Relaxed structures: Im-3m Mo(100) on Fm-3m HfN(100)

5 cells of Mo(100) on 5 of HfN(100), with [021] along [01-3]; the film is strained by +1.4% and +1.4% in the plane and −0.8% along its normal. The learned potential PET-MAD placed the film on the substrate, for up to three pairs of terminations. DFT then relaxed up to 6 Å on each side of the interface, with the rest of the substrate held and the rest of the film rigid, and the same atoms of each slab alone.

The interface (Hf30Mo40N30), relaxed in r2SCAN+rVV10:
100
Lattice="3.192 6.3839 0 -6.3839 3.192 0 0 0 38.4" pbc="T T F"
N -6.377 3.192 6.992
N -3.185 3.192 6.992
N 0.007 3.192 6.992
N -3.185 6.384 6.992
N 0.007 6.384 6.992
Hf -1.591 1.596 7.193
Hf -4.783 4.788 7.193
Hf -1.591 4.788 7.193
Hf 1.601 4.788 7.193
Hf -1.591 7.98 7.193
N -1.592 1.595 9.331
N -4.784 4.787 9.331
N -1.592 4.787 9.331
N 1.6 4.787 9.331
N -1.592 7.979 9.331
Hf -6.382 3.191 9.352
Hf -3.19 3.191 9.352
Hf 0.002 3.191 9.352
Hf -3.19 6.383 9.352
Hf 0.002 6.383 9.352
N 0 0 11.604
Hf -1.596 1.596 11.604
N -3.192 3.192 11.604
N 0 3.192 11.604
Hf -4.788 4.788 11.604
Hf -1.596 4.788 11.604
Hf 1.596 4.788 11.604
N -3.192 6.384 11.604
N 0 6.384 11.604
Hf -1.596 7.98 11.604
N -1.597 7.98 13.811
N -1.591 1.597 13.853
Hf -3.195 3.194 13.885
Hf -0.001 3.192 13.9
N -4.789 4.794 13.853
N -1.596 4.782 13.853
N 1.589 4.787 13.853
Hf -3.191 6.382 13.885
Hf 0.001 6.386 13.885
Hf 3.189 6.382 13.885
Hf -1.614 1.595 16.144
Hf -4.788 4.771 16.144
Hf -1.599 4.804 16.144
Hf 1.612 4.789 16.144
Hf -1.597 7.98 16.115
N -0.009 0.011 16.188
N -3.182 3.2 16.189
N -0.001 3.192 16.215
N -3.204 6.376 16.188
N 0.006 6.373 16.188
N -1.598 7.98 18.165
N -1.623 1.584 18.384
N -4.778 4.763 18.383
N -1.609 4.813 18.384
N 1.619 4.799 18.384
Hf 0.009 0.022 18.498
Hf -3.171 3.181 18.5
Hf 0 3.192 18.488
Hf -3.215 6.396 18.497
Hf -0.014 6.362 18.498
Mo -2.411 1.411 20.708
Mo -4.611 3.981 20.707
Mo 2.395 4.969 20.705
Mo -1.786 5.596 20.707
Mo -0.011 3.191 21.169
Mo -1.605 7.978 22.063
Mo -0.323 0.887 22.204
Mo -2.314 3.506 22.204
Mo 0.306 5.494 22.204
Mo -4.091 6.068 22.204
Mo -4.481 3.811 23.794
Mo -1.924 5.762 23.794
Mo 0.61 7.661 23.794
Mo -3.823 8.296 23.794
Mo -0.011 3.191 23.854
Mo -0.33 0.945 25.307
Mo -2.255 3.51 25.307
Mo 0.31 5.435 25.307
Mo -4.149 6.062 25.307
Mo -1.606 7.978 25.27
Mo -0.011 3.19 26.909
Mo -4.479 3.829 26.909
Mo 2.543 5.105 26.909
Mo -1.926 5.744 26.909
Mo 0.628 7.659 26.909
Mo -0.329 0.957 28.424
Mo -2.244 3.511 28.424
Mo 0.31 5.426 28.424
Mo -4.159 6.064 28.424
Mo -1.606 7.98 28.424
Mo -0.007 3.19 30.073
Mo -4.476 3.829 30.073
Mo 2.546 5.106 30.073
Mo -1.923 5.744 30.073
Mo 0.631 7.659 30.073
Mo -0.321 0.959 31.392
Mo -2.236 3.512 31.392
Mo 0.317 5.427 31.392
Mo -4.152 6.066 31.392
Mo -1.598 7.981 31.392

The strained slab of Im-3m Mo(100) alone (Mo40), relaxed in r2SCAN+rVV10:
40
Lattice="3.192 6.3839 0 -6.3839 3.192 0 0 0 24" pbc="T T F"
Mo -0.013 3.192 6.721
Mo -4.482 3.831 6.721
Mo 2.54 5.107 6.721
Mo -1.928 5.746 6.721
Mo 0.625 7.661 6.721
Mo -0.336 0.957 8.035
Mo -2.251 3.511 8.035
Mo 0.302 5.426 8.035
Mo -4.167 6.064 8.035
Mo -1.613 7.979 8.035
Mo -0.018 3.192 9.702
Mo -4.486 3.831 9.702
Mo 2.536 5.107 9.702
Mo -1.933 5.746 9.702
Mo 0.621 7.661 9.702
Mo -0.337 0.957 11.177
Mo -2.252 3.511 11.177
Mo 0.302 5.426 11.177
Mo -4.167 6.064 11.177
Mo -1.613 7.979 11.177
Mo -0.017 3.192 12.793
Mo -4.486 3.83 12.793
Mo 2.536 5.107 12.793
Mo -1.933 5.745 12.793
Mo 0.621 7.66 12.793
Mo -0.336 0.959 14.309
Mo -2.251 3.512 14.309
Mo 0.303 5.427 14.309
Mo -4.166 6.066 14.309
Mo -1.613 7.981 14.309
Mo -0.014 3.192 15.957
Mo -4.483 3.83 15.957
Mo 2.539 5.107 15.957
Mo -1.93 5.745 15.957
Mo 0.624 7.66 15.957
Mo -0.328 0.96 17.277
Mo -2.243 3.513 17.277
Mo 0.31 5.429 17.277
Mo -4.159 6.067 17.277
Mo -1.605 7.982 17.277
